Relaxed structures from a DFT study of one W atom on free-standing monolayer 1H-TaS2 with one S vacancy in the upper face

They can include metastable forms and reference structures, such as a clean host or a free molecule. Learned potentials proposed many of the starting structures, and made any amorphous part.

A slab (S31Ta16W, net moment 2 μB), relaxed in rev-vdW-DF2:
48
Lattice="13.3021 0 0 -6.6511 11.52 0 0 0 17" pbc="T T F"
S 13.287 0.01 6.736
S 1.659 2.987 6.884
S -4.925 8.611 6.92
S 4.896 8.586 6.888
S -3.267 11.481 6.909
S 6.655 0.035 7.042
S 9.98 0.046 7.026
S 11.602 2.859 7.031
S 3.346 5.747 7.037
S 9.948 5.745 7.043
S -0.019 5.787 7.038
S -1.652 8.632 7.017
S 1.632 8.637 7.044
S 4.998 2.889 7.056
S 8.32 2.877 7.066
S 6.648 5.749 7.051
Ta 1.651 0.962 8.287
Ta 6.641 9.614 8.293
Ta 11.788 0.875 8.536
Ta 0.025 3.79 8.531
Ta -3.308 9.599 8.527
Ta 3.383 9.612 8.527
Ta 4.954 0.963 8.58
Ta 8.315 0.955 8.628
Ta 3.273 3.815 8.584
Ta 6.675 3.833 8.641
Ta 9.977 3.848 8.629
Ta -1.702 6.722 8.596
Ta 1.678 6.699 8.597
Ta 8.29 6.74 8.582
Ta 4.984 6.768 8.584
Ta -0.026 9.637 8.594
S 1.594 2.733 10.084
S -1.613 2.801 10.109
S -0.012 5.731 10.125
S -1.701 8.661 10.144
S 1.683 8.66 10.115
S 5.077 8.765 10.079
S 3.421 11.516 10.111
S 6.62 0.018 10.17
S 4.959 2.872 10.153
S 8.331 2.87 10.202
S 3.349 5.746 10.155
S 6.641 5.79 10.159
S 9.945 5.784 10.173
S -5.035 8.779 10.159
S -3.46 11.494 10.161
W -5.852 11.071 10.264

A slab (S31Ta16W, net moment 2 μB), relaxed in rev-vdW-DF2:
48
Lattice="13.3021 0 0 -6.6511 11.52 0 0 0 17" pbc="T T F"
S -6.64 11.507 6.745
S 3.191 11.424 6.845
S -1.652 3.005 6.867
S 8.353 8.569 6.948
S 3.293 0.038 7.027
S 6.589 0.007 7.034
S 1.643 8.588 7.04
S 4.943 8.612 7.027
S 1.677 2.856 7.064
S 4.948 2.881 7.089
S 8.274 2.906 7.066
S 9.952 5.724 7.074
S 0.034 5.761 7.057
S 3.346 5.754 7.103
S 6.613 5.764 7.099
S -1.658 8.597 7.071
Ta 11.563 0.943 8.173
Ta 6.67 9.653 8.405
Ta 8.315 0.949 8.547
Ta -3.388 9.617 8.54
Ta 1.51 0.855 8.554
Ta 4.958 0.947 8.629
Ta -0.043 3.788 8.568
Ta 10.035 3.759 8.603
Ta -1.645 6.64 8.625
Ta 8.315 6.721 8.619
Ta 0.032 9.613 8.596
Ta 3.282 9.606 8.558
Ta 3.312 3.843 8.674
Ta 6.597 3.842 8.665
Ta 1.673 6.714 8.65
Ta 4.977 6.731 8.668
S 11.737 2.599 10.095
S 1.596 2.781 10.138
S 8.318 2.844 10.144
S -1.7 8.631 10.115
S 8.248 8.707 10.098
S -3.442 11.502 10.133
S 3.336 11.512 10.134
S 6.643 0.002 10.159
S 4.952 2.848 10.225
S 0.007 5.694 10.188
S 9.958 5.696 10.174
S 3.331 5.775 10.237
S 6.65 5.78 10.211
S 1.675 8.65 10.181
S 5.05 8.881 10.231
W 5.711 11.302 10.255

A slab (S31Ta16W, net moment 2 μB), relaxed in rev-vdW-DF2:
48
Lattice="13.3021 0 0 -6.6511 11.52 0 0 0 17" pbc="T T F"
W -0.015 1.351 6.711
S -1.651 3.023 6.766
S 1.637 3.012 6.759
S 6.652 0.047 6.899
S 10.112 0.001 6.903
S 4.996 2.876 6.896
S 8.305 2.875 6.895
S -0.003 5.823 6.881
S 3.343 5.787 6.912
S 6.649 5.761 6.89
S 9.956 5.789 6.916
S -1.7 8.668 6.932
S 1.703 8.672 6.934
S -3.46 11.514 6.901
S 5.044 8.659 7.071
S 8.258 8.654 7.074
Ta -0.002 3.951 8.45
S 6.644 11.307 8.414
Ta 4.937 0.963 8.457
Ta 8.36 0.967 8.46
Ta 3.366 3.847 8.467
Ta 6.654 3.883 8.455
Ta 9.923 3.857 8.474
Ta 5.02 6.644 8.518
Ta 8.273 6.636 8.522
Ta -1.66 6.71 8.476
Ta 1.66 6.706 8.475
Ta -3.293 9.63 8.532
Ta 3.295 9.635 8.53
Ta -0.006 9.656 8.457
Ta 1.902 1.252 8.611
Ta 11.393 1.258 8.622
Ta 6.653 9.035 8.951
S 6.651 0.055 10.006
S 4.998 2.876 10.019
S 8.298 2.875 10.026
S 3.314 5.745 10.045
S -1.62 8.644 10.038
S 1.623 8.645 10.031
S -1.645 3.027 10.136
S 1.64 3.019 10.132
S 6.647 5.695 10.112
S -3.315 5.751 10.05
S -0.002 5.792 10.05
S -3.341 11.496 10.129
S 3.333 11.498 10.134
S -4.789 8.558 10.289
S 4.787 8.559 10.287

A slab (S31Ta16W, net moment 2 μB), relaxed in rev-vdW-DF2:
48
Lattice="13.3021 0 0 -6.6511 11.52 0 0 0 17" pbc="T T F"
W 5.47 10.864 6.711
S 4.861 8.6 6.757
S 3.203 11.438 6.769
S 6.614 0.002 6.916
S 11.706 2.757 6.903
S 4.985 2.88 6.89
S 8.312 2.889 6.896
S -0.008 5.707 6.933
S 3.31 5.73 6.911
S 9.934 5.732 6.898
S 6.657 5.755 6.895
S 1.606 8.61 6.881
S -1.706 8.657 6.931
S -5.051 8.757 6.901
S 3.285 0.041 7.075
S 1.675 2.82 7.071
S 0.18 0.113 8.416
Ta 3.227 9.545 8.45
Ta 5.039 1.037 8.523
Ta 8.27 0.998 8.476
Ta -0.045 3.848 8.529
Ta 3.406 3.85 8.518
Ta 6.613 3.815 8.456
Ta 9.994 3.794 8.46
Ta -1.716 6.694 8.456
Ta 1.673 6.728 8.474
Ta 5 6.682 8.466
Ta 8.285 6.761 8.457
Ta -3.335 9.555 8.531
Ta 0.009 9.601 8.476
Ta 11.254 1.022 8.627
Ta 6.517 9.249 8.608
Ta 2.152 1.24 8.953
S 8.309 2.896 10.027
S 9.927 5.731 10.006
S -0.026 5.791 10.03
S 3.332 5.778 10.044
S 6.657 5.754 10.018
S -1.646 8.598 10.037
S 1.633 8.623 10.05
S -1.639 2.884 10.134
S 5.041 2.916 10.113
S 4.857 8.59 10.13
S -4.977 8.665 10.127
S 3.203 11.429 10.139
S 0.011 11.513 10.051
S 1.632 3.095 10.288
S -3.156 11.385 10.289

A slab (S31Ta16W, net moment 2 μB), relaxed in rev-vdW-DF2:
48
Lattice="13.3021 0 0 -6.6511 11.52 0 0 0 17" pbc="T T F"
S 2.998 11.34 6.67
S -1.557 3.142 6.804
S -4.814 8.599 6.94
S 4.924 8.572 6.913
S 8.233 2.932 6.987
S -3.293 5.744 7.05
S 6.521 0.005 7.057
S 6.597 5.749 7.095
S 0.064 5.783 7.096
S -1.629 8.615 7.073
S 1.624 8.581 7.059
S 3.288 0.016 7.168
S 1.702 2.85 7.17
S 4.938 2.888 7.153
S 3.361 5.735 7.156
S 0.012 0.08 7.484
Ta 11.124 1.131 7.878
Ta 6.66 9.345 8.333
Ta 8.215 0.993 8.522
Ta 9.941 3.774 8.539
Ta 3.315 9.598 8.52
Ta 0.043 3.863 8.627
Ta -1.627 6.7 8.639
Ta 8.325 6.68 8.579
Ta -3.263 9.567 8.638
Ta 0.008 9.603 8.635
Ta 4.981 0.973 8.719
Ta 6.673 3.839 8.672
Ta 1.713 6.739 8.693
Ta 5.01 6.784 8.674
Ta 3.341 3.865 8.76
Ta 1.77 1.018 8.873
W 5.688 11.41 9.754
S 9.952 0.043 9.992
S 11.771 2.539 9.966
S 10.013 5.677 10.14
S 8.307 8.635 10.093
S 6.685 -0.001 10.199
S 8.349 2.863 10.164
S 0.017 5.736 10.224
S 6.665 5.799 10.202
S -1.627 8.611 10.215
S 1.721 8.699 10.181
S 5.095 9.013 10.234
S 1.624 2.916 10.33
S 5.011 2.894 10.276
S 3.381 5.83 10.277
S -3.323 11.43 10.318

A slab (S31Ta16W, net moment 2 μB), relaxed in rev-vdW-DF2:
48
Lattice="13.3021 0 0 -6.6511 11.52 0 0 0 17" pbc="T T F"
S -0.926 3.22 6.131
S 1.911 2.803 7.103
S -0.009 5.911 7.22
S 3.376 5.717 7.335
S 4.935 8.502 7.291
S 8.357 8.491 7.347
S 1.703 8.66 7.345
S -3.196 11.449 7.278
S 6.745 0.027 7.448
S 10.045 0.063 7.374
S 5.088 2.838 7.423
S 6.674 5.655 7.437
S -1.621 8.627 7.353
Ta 10.752 2.46 7.512
S 8.355 2.839 7.591
S 9.997 5.576 7.606
S 6.709 11.365 7.654
Ta 0.101 3.818 8.443
Ta 1.816 1.016 8.705
Ta 1.709 6.696 8.846
Ta 6.578 9.316 8.834
Ta 3.317 3.79 8.879
Ta 5.021 6.652 8.948
Ta -1.652 6.756 8.934
Ta -3.328 9.574 8.886
Ta 0.043 9.588 8.939
Ta 3.353 9.568 8.934
Ta 5.009 0.923 8.972
Ta 8.234 6.664 9.04
W 11.668 0.632 9.09
Ta 8.364 0.856 9.11
Ta 6.599 3.821 9.09
Ta 9.558 3.978 9.556
S -1.632 2.874 9.858
S 1.535 2.836 10.28
S -0.005 5.59 10.286
S -3.452 11.493 10.426
S 4.891 2.827 10.544
S 3.274 5.692 10.453
S 1.686 8.561 10.473
S 4.962 8.577 10.51
S -1.654 8.652 10.487
S 8.269 8.709 10.486
S 6.575 5.747 10.62
S -0.022 11.446 10.566
S 3.411 11.387 10.636
S -3.297 5.974 10.735
S 8.118 2.701 10.869

A slab (S31Ta16W, net moment 2 μB), relaxed in rev-vdW-DF2:
48
Lattice="13.3021 0 0 -6.6511 11.52 0 0 0 17" pbc="T T F"
S -0.903 3.092 6.184
S 1.923 2.781 7.118
S -0.04 5.906 7.221
S 3.381 5.733 7.333
S -3.228 11.399 7.297
S 5.118 2.86 7.358
S 6.671 5.727 7.449
S -1.685 8.63 7.402
S 1.68 8.641 7.38
S 4.968 8.599 7.415
S 0.067 11.501 7.424
S 3.372 11.476 7.448
Ta 10.755 2.3 7.531
S 8.395 2.843 7.502
S 8.228 8.655 7.484
S 9.953 5.65 7.586
Ta 0.133 3.815 8.416
Ta 2.047 1.067 8.844
Ta 5.023 0.974 8.939
Ta 3.393 3.789 8.863
Ta 1.705 6.672 8.861
Ta 6.628 3.82 9.028
Ta -1.677 6.741 8.954
Ta 4.988 6.678 8.979
Ta 3.317 9.494 9.03
Ta -3.355 9.57 8.987
Ta 0.013 9.559 8.961
Ta 8.269 0.884 9.08
Ta 8.239 6.69 9.069
Ta 6.51 9.408 9.106
W 11.428 0.479 9.348
Ta 9.602 3.954 9.473
S -1.613 2.833 9.793
S 0.256 0.046 10.034
S 1.596 2.934 10.305
S -0.014 5.561 10.28
S 4.955 2.861 10.529
S 3.275 5.668 10.463
S 1.614 8.503 10.515
S -1.656 8.617 10.53
S -3.264 11.508 10.535
S 6.586 5.724 10.602
S 8.289 8.636 10.611
S -0.062 11.455 10.558
S -3.3 5.924 10.727
S 4.914 8.501 10.662
S 8.124 2.749 10.815
S 3.115 11.373 10.754

A slab (S31Ta16W, net moment 2 μB), relaxed in rev-vdW-DF2:
48
Lattice="13.3021 0 0 -6.6511 11.52 0 0 0 17" pbc="T T F"
S -0.438 1.651 6.572
S 2.006 3.058 6.619
S 3.185 11.469 6.635
S 6.621 0.012 6.843
S -0.075 5.809 6.78
S 1.65 8.626 6.838
S -3.355 11.425 6.796
S 5.095 2.898 6.899
S 3.417 5.882 6.883
S -1.714 8.597 6.914
S 6.686 5.791 7.097
S 5.101 8.918 7.087
S 8.483 2.916 7.205
S 8.233 8.616 7.204
S 9.964 5.597 7.282
Ta 10.717 2.093 7.634
W 5.441 11.229 7.737
Ta 1.621 0.997 8.101
Ta 0.125 3.843 8.09
Ta 4.983 0.964 8.424
Ta 3.362 3.898 8.377
Ta 1.695 6.729 8.411
Ta -0.002 9.597 8.421
Ta 8.144 0.806 8.519
Ta -3.284 9.57 8.537
Ta 3.131 9.57 8.479
Ta 6.611 3.814 8.608
Ta 4.983 6.73 8.59
Ta -1.642 6.764 8.553
Ta 8.273 6.701 8.766
Ta 6.608 9.214 9.111
Ta 9.519 4.042 9.308
S 10.451 0.317 9.468
S -1.646 3.018 9.616
S 0.078 0.004 9.723
S 1.6 2.83 9.761
S 3.204 0.078 9.882
S 0.049 5.625 9.888
S 4.861 2.817 10.037
S 3.244 5.724 10.035
S 1.582 8.621 10.049
S -1.598 8.678 10.078
S -0.095 11.442 10.067
S 6.542 5.705 10.219
S 4.727 8.561 10.331
S 8.017 2.656 10.418
S -3.181 6.004 10.428
S -4.766 8.642 10.37

A slab (S31Ta16W, net moment 2 μB), relaxed in rev-vdW-DF2:
48
Lattice="13.3021 0 0 -6.6511 11.52 0 0 0 17" pbc="T T F"
S 1.624 2.913 6.675
S 5.014 2.896 6.721
S 3.379 5.826 6.727
S -3.321 11.434 6.688
S 8.349 2.865 6.836
S 0.016 5.732 6.777
S 6.666 5.798 6.796
S -1.63 8.613 6.788
S 1.72 8.696 6.817
S 5.087 9.006 6.759
S 0.032 11.518 6.807
S 10.012 5.681 6.859
S 8.305 8.641 6.899
S 9.948 0.039 7.002
S 11.77 2.54 7.028
W 5.678 11.404 7.23
Ta 1.784 1.026 8.146
Ta 3.345 3.856 8.243
Ta 4.98 0.983 8.285
Ta 6.668 3.839 8.328
Ta 1.71 6.737 8.308
Ta 5.011 6.783 8.324
Ta 0.041 3.859 8.375
Ta -1.625 6.701 8.361
Ta 8.321 6.687 8.416
Ta -3.272 9.57 8.362
Ta 0.011 9.599 8.366
Ta 8.219 0.997 8.478
Ta 9.945 3.773 8.457
Ta 3.312 9.596 8.477
Ta 6.654 9.343 8.656
Ta 11.129 1.13 9.112
S 0.013 0.077 9.501
S 3.297 0.017 9.841
S 1.703 2.856 9.839
S 3.361 5.735 9.841
S 6.525 0.003 9.94
S 4.943 2.892 9.855
S -3.296 5.746 9.945
S 6.6 5.75 9.904
S 0.062 5.781 9.905
S -1.632 8.617 9.926
S 1.628 8.582 9.942
S 8.238 2.934 10.01
S -4.82 8.601 10.058
S 4.924 8.572 10.084
S -1.559 3.139 10.196
S 3.002 11.342 10.325

A slab (S31Ta16W, net moment 2 μB), relaxed in rev-vdW-DF2:
48
Lattice="13.3021 0 0 -6.6511 11.52 0 0 0 17" pbc="T T F"
S 3.501 10.648 6.132
S 11.154 2.864 6.681
S 5.21 8.397 7.222
Ta 9.675 1.049 7.26
S 1.516 8.529 7.337
S -4.818 8.558 7.397
S 3.417 0.064 7.537
S 3.317 5.658 7.529
S 6.684 5.692 7.492
S -3.229 5.8 7.476
S -1.608 8.667 7.489
S 6.92 0.1 7.62
S 1.244 2.829 7.649
S 4.963 2.876 7.578
S 8.198 2.939 7.603
S 0.036 5.686 7.682
S -6.614 11.462 8.031
Ta 3.428 9.458 8.435
W 12.098 1.831 8.512
Ta 6.795 9.272 8.924
Ta 10.055 3.891 8.976
Ta 5.008 6.69 9.015
Ta 8.369 6.659 9.043
Ta 0.018 9.634 9.044
Ta 1.744 6.748 9.095
Ta -1.611 6.787 9.104
Ta -3.256 9.607 9.073
Ta 1.906 0.97 9.161
Ta 5.04 1.016 9.167
Ta 3.311 3.802 9.151
Ta 6.613 3.907 9.162
S 10.336 0.222 9.461
Ta 0.156 4.004 9.525
Ta 8.092 1.259 9.551
S 4.974 8.803 10.379
S 1.908 8.876 10.389
S -1.653 2.877 10.634
S -3.249 5.768 10.609
S 3.394 5.801 10.646
S -4.933 8.618 10.617
S 4.988 2.909 10.731
S 6.669 5.835 10.659
S -1.596 8.694 10.655
S -3.261 11.482 10.74
S 8.42 3.151 10.846
S 0.068 6.02 10.833
S -0.007 11.434 10.819
S 1.764 2.828 10.869

A slab (S31Ta16W, net moment 2 μB), relaxed in rev-vdW-DF2:
48
Lattice="13.3021 0 0 -6.6511 11.52 0 0 0 17" pbc="T T F"
S 11.389 2.435 5.795
S 3.288 10.874 6.473
S 5.122 8.476 7.341
W -0.36 2.081 7.386
S 1.812 2.99 7.444
S 3.45 0.015 7.542
S -4.854 8.522 7.516
S 1.509 8.588 7.499
S 6.732 5.687 7.619
S 0.003 5.804 7.603
S 3.389 5.757 7.584
S -1.638 8.613 7.629
Ta 10.283 1.218 7.678
S 5.078 2.889 7.686
S 8.424 2.744 7.83
S 10.038 5.626 7.753
S 6.765 0.063 7.86
S 13.166 0.041 8.421
Ta 3.383 9.491 8.689
Ta 1.916 1.093 9.036
Ta 6.741 9.342 8.984
Ta 5.032 6.737 9.116
Ta 3.404 3.909 9.212
Ta 0.394 4.056 9.218
Ta 1.762 6.739 9.157
Ta 8.32 6.681 9.213
Ta -1.624 6.753 9.239
Ta -3.307 9.615 9.152
Ta -0.04 9.577 9.228
Ta 4.973 1.018 9.282
S -1.612 2.809 9.266
Ta 6.699 3.869 9.287
Ta 9.72 4.063 9.583
Ta 7.977 1.121 9.759
S 10.136 0.122 9.859
S 4.959 8.789 10.518
S 1.825 8.786 10.573
S 3.409 5.846 10.745
S -5.008 8.698 10.708
S -3.417 11.5 10.738
S 1.734 2.835 10.803
S 4.979 2.937 10.828
S 6.634 5.837 10.781
S 0.064 5.862 10.805
S -1.682 8.656 10.787
S -3.271 5.915 10.978
S -0.19 11.409 11.026
S 8.248 3 11.205

A slab (S31Ta16W, net moment 2 μB), relaxed in rev-vdW-DF2:
48
Lattice="13.3021 0 0 -6.6511 11.52 0 0 0 17" pbc="T T F"
S -4.788 8.557 6.712
S 4.785 8.558 6.713
S -1.646 3.025 6.865
S 1.64 3.022 6.865
S 6.648 5.696 6.889
S -3.341 11.494 6.871
S 3.333 11.497 6.869
S 6.65 0.056 6.995
S 4.999 2.876 6.981
S 8.3 2.875 6.976
S 3.313 5.746 6.955
S -3.314 5.75 6.952
S -0.003 5.792 6.951
S -1.621 8.644 6.965
S 1.621 8.645 6.97
Ta 6.652 9.033 8.047
Ta 1.901 1.254 8.383
Ta 11.395 1.258 8.38
Ta 4.935 0.963 8.543
Ta 8.359 0.966 8.541
Ta 3.367 3.848 8.532
Ta 6.654 3.884 8.546
Ta 9.926 3.857 8.529
Ta 5.02 6.642 8.482
Ta 8.273 6.636 8.48
Ta -1.66 6.71 8.526
Ta 1.66 6.706 8.526
Ta -3.293 9.629 8.47
Ta 3.294 9.633 8.471
Ta -0.007 9.658 8.544
Ta -0.003 3.951 8.552
S 6.646 11.305 8.58
S 5.044 8.658 9.929
S 8.256 8.654 9.927
S 6.651 0.049 10.103
S 10.111 0 10.098
S 4.995 2.876 10.105
S 8.306 2.875 10.106
S -0.003 5.822 10.121
S 3.342 5.787 10.088
S 6.649 5.761 10.112
S 9.956 5.789 10.087
S -1.701 8.668 10.07
S 1.702 8.672 10.067
S -3.465 11.516 10.098
S -1.646 3.018 10.236
S 1.638 3.014 10.238
W -0.007 1.347 10.288

A slab (S31Ta16W, net moment 2 μB), relaxed in rev-vdW-DF2:
48
Lattice="13.3021 0 0 -6.6511 11.52 0 0 0 17" pbc="T T F"
S -1.681 2.968 6.165
S 1.677 2.977 6.175
S -3.264 11.409 6.239
S 3.263 11.406 6.246
S 5 2.942 6.278
S 8.298 2.951 6.288
S 0 5.791 6.316
S -1.675 8.629 6.347
S 1.674 8.628 6.348
S -0.002 11.5 6.281
S 3.364 5.814 6.361
S 9.929 5.81 6.36
S 6.652 5.89 6.427
S 5.155 8.868 6.662
S 8.134 8.884 6.653
Ta 1.873 1.108 7.641
Ta 11.43 1.107 7.644
Ta 5.023 1.019 7.818
Ta 8.273 1.023 7.815
Ta -0.012 3.849 7.806
Ta 3.338 3.83 7.863
Ta 6.632 3.844 7.89
Ta 9.986 3.825 7.862
Ta -1.665 6.709 7.915
Ta 1.66 6.713 7.918
Ta 0.004 9.599 7.896
Ta 4.946 6.738 7.999
Ta 8.358 6.755 7.992
Ta -3.258 9.561 7.962
Ta 3.252 9.565 7.974
Ta 6.647 9.676 8.581
S 6.649 0.026 9.41
S 3.32 0.051 9.373
S 9.977 0.054 9.372
S 4.979 2.881 9.437
S 8.319 2.891 9.424
S -0.002 5.694 9.441
W 0.004 0.997 9.491
S -1.602 2.834 9.474
S 1.598 2.841 9.465
S 3.294 5.697 9.495
S 9.997 5.697 9.49
S 6.656 5.771 9.498
S -1.618 8.622 9.509
S 1.61 8.622 9.518
S -4.833 8.567 9.712
S 4.826 8.564 9.712
S 6.643 10.754 10.835

A slab (S31Ta16W, net moment 2 μB), relaxed in rev-vdW-DF2:
48
Lattice="13.3021 0 0 -6.6511 11.52 0 0 0 17" pbc="T T F"
S 1.801 3.427 6.243
S -3.189 11.339 6.412
S 5.194 2.945 6.55
S 3.401 6.015 6.642
S -0.059 5.892 6.681
S 6.667 0.022 6.751
S 9.989 5.671 6.846
S 6.76 5.845 6.805
S -1.721 8.628 6.782
S 1.616 8.731 6.845
S 8.514 2.869 6.896
S 5.024 8.799 6.994
S 8.106 8.822 6.962
S 3.263 11.493 7.024
S -0.491 1.656 7.203
Ta 2.072 1.41 7.395
Ta 3.523 3.975 8.019
Ta 0.041 3.97 8.123
Ta 4.954 1.07 8.161
Ta 6.666 3.848 8.301
Ta 1.674 6.734 8.285
Ta 5.024 6.721 8.343
Ta -3.373 9.605 8.328
Ta -1.721 6.72 8.352
Ta 8.366 6.749 8.409
Ta -0.116 9.649 8.363
Ta 8.146 0.98 8.468
Ta 10.078 3.844 8.501
Ta 3.234 9.517 8.558
Ta 6.517 9.662 8.76
Ta 11.325 0.555 8.854
S 2.886 0.204 9.531
W 0.514 1.169 9.474
S 1.804 3.129 9.543
S 4.956 2.933 9.76
S 0.005 5.735 9.828
S 3.315 5.719 9.796
S 6.366 0.05 9.909
S 6.702 5.755 9.898
S -1.767 8.661 9.922
S -1.368 2.767 9.976
S 8.335 2.92 9.979
S 9.995 5.721 9.999
S 1.463 8.557 9.955
S 4.85 8.435 10.096
S -4.987 8.653 10.057
S 2.878 11.389 10.238
S 6.121 11.081 10.757

A slab (S31Ta16W, net moment 2 μB), relaxed in rev-vdW-DF2:
48
Lattice="13.3021 0 0 -6.6511 11.52 0 0 0 17" pbc="T T F"
W -5.507 10.835 6.712
S -4.878 8.583 6.771
S -3.242 11.437 6.763
S 6.661 0.009 6.915
S 1.57 2.775 6.908
S 4.968 2.891 6.897
S 8.29 2.885 6.897
S -0.017 5.72 6.94
S 3.346 5.742 6.901
S 9.967 5.734 6.918
S 6.623 5.758 6.898
S -1.63 8.612 6.888
S 1.684 8.665 6.939
S 5.032 8.766 6.91
S 9.993 0.047 7.072
S 11.599 2.832 7.072
S 13.097 0.107 8.415
Ta 4.995 0.994 8.472
Ta 8.239 1.04 8.524
Ta 3.286 3.801 8.46
Ta 6.656 3.828 8.46
Ta 0.017 3.853 8.533
Ta 9.861 3.852 8.526
Ta -1.703 6.733 8.483
Ta 1.692 6.697 8.463
Ta 8.278 6.679 8.477
Ta 4.997 6.765 8.461
Ta -3.254 9.551 8.457
Ta -0.039 9.617 8.481
Ta 3.316 9.567 8.533
Ta 2.015 1.024 8.614
Ta 6.768 9.244 8.627
Ta 11.131 1.245 8.943
S 4.967 2.894 10.026
S 3.352 5.737 10.01
S 0 5.8 10.036
S 6.618 5.755 10.03
S 1.621 8.611 10.036
S 6.61 0.005 10.054
S 1.614 2.888 10.127
S 8.231 2.918 10.115
S 9.947 5.779 10.056
S -4.874 8.587 10.145
S -1.656 8.629 10.056
S 4.948 8.665 10.132
S -3.237 11.439 10.138
S -1.662 3.096 10.288
S 3.131 11.4 10.288

A slab (S31Ta16W, net moment 2 μB), relaxed in rev-vdW-DF2:
48
Lattice="13.3021 0 0 -6.6511 11.52 0 0 0 17" pbc="T T F"
S 11.264 2.498 5.961
W -0.104 2.047 6.961
S 1.994 2.978 7.3
S 3.031 11.326 7.317
S -0.059 5.777 7.508
S 8.373 8.533 7.511
S 1.61 8.581 7.523
S 4.967 8.61 7.475
S -3.268 11.474 7.467
S 5.162 2.893 7.605
S 6.761 5.689 7.644
S 3.417 5.788 7.55
S -1.681 8.585 7.56
S -0.033 11.516 7.581
S 8.652 2.837 7.838
S 10.019 5.585 7.859
S 13.07 0.098 8.287
Ta 10.94 1.606 8.29
Ta 0.175 3.835 8.919
Ta 1.883 1.096 8.97
Ta 6.693 9.339 9.026
Ta 3.277 9.559 9.032
Ta 4.981 0.972 9.139
Ta 3.402 3.864 9.096
Ta 1.699 6.685 9.088
Ta 5.078 6.693 9.123
Ta -0.047 9.545 9.119
Ta -3.326 9.615 9.109
Ta 8.181 0.823 9.218
Ta -1.651 6.767 9.206
Ta 6.714 3.801 9.262
Ta 8.31 6.736 9.252
Ta 9.692 4.025 9.822
S -1.625 2.828 10.289
S 10.181 0.091 10.38
S 1.688 2.849 10.616
S 0.018 5.695 10.633
S 1.69 8.633 10.641
S 4.998 8.729 10.639
S 3.244 0.003 10.656
S 4.978 2.878 10.726
S 3.358 5.768 10.665
S -5.012 8.743 10.734
S -1.672 8.681 10.735
S 6.639 5.774 10.783
S -0.077 11.459 10.752
S 8.173 2.728 11.039
S -3.293 6.003 11.026

A slab (S31Ta16W, net moment 2 μB), relaxed in rev-vdW-DF2:
48
Lattice="13.3021 0 0 -6.6511 11.52 0 0 0 17" pbc="T T F"
S 1.637 3.171 6.379
S -3.243 11.328 6.522
S 5.118 2.885 6.55
S 3.364 5.89 6.594
S 6.668 0.002 6.699
S -0.035 5.805 6.725
S 6.771 5.803 6.713
S 11.687 2.697 6.799
S 8.438 2.888 6.761
S 9.991 5.697 6.798
S -1.694 8.605 6.795
S 1.645 8.698 6.78
S 3.396 11.483 6.812
S 5.078 8.762 6.855
S 8.207 8.785 6.903
Ta 2.013 1.305 7.706
Ta 3.474 3.906 8.056
Ta 4.949 1.025 8.174
Ta 6.662 3.825 8.231
Ta -0.023 3.862 8.238
Ta 1.692 6.715 8.246
Ta 5.031 6.68 8.222
Ta 8.263 0.976 8.302
Ta -0.062 9.663 8.323
Ta 10.098 3.769 8.37
Ta -1.691 6.688 8.354
Ta 8.364 6.727 8.353
Ta -3.347 9.617 8.363
Ta 3.324 9.605 8.382
Ta 11.563 0.877 8.514
Ta 6.577 9.616 8.626
S 3.009 0.149 9.739
S 4.995 2.908 9.748
S 1.834 3.118 9.7
S 3.363 5.72 9.748
S 6.535 0.06 9.844
W 0.576 1.165 9.815
S 6.675 5.737 9.822
S 0.041 5.756 9.84
S 8.334 2.892 9.855
S 9.987 5.694 9.925
S 4.878 8.429 9.931
S -1.701 8.643 9.908
S 1.592 8.61 9.855
S 9.815 0.011 9.967
S 8.31 8.608 10.011
S -1.378 2.778 10.099
S 6.059 10.931 10.621
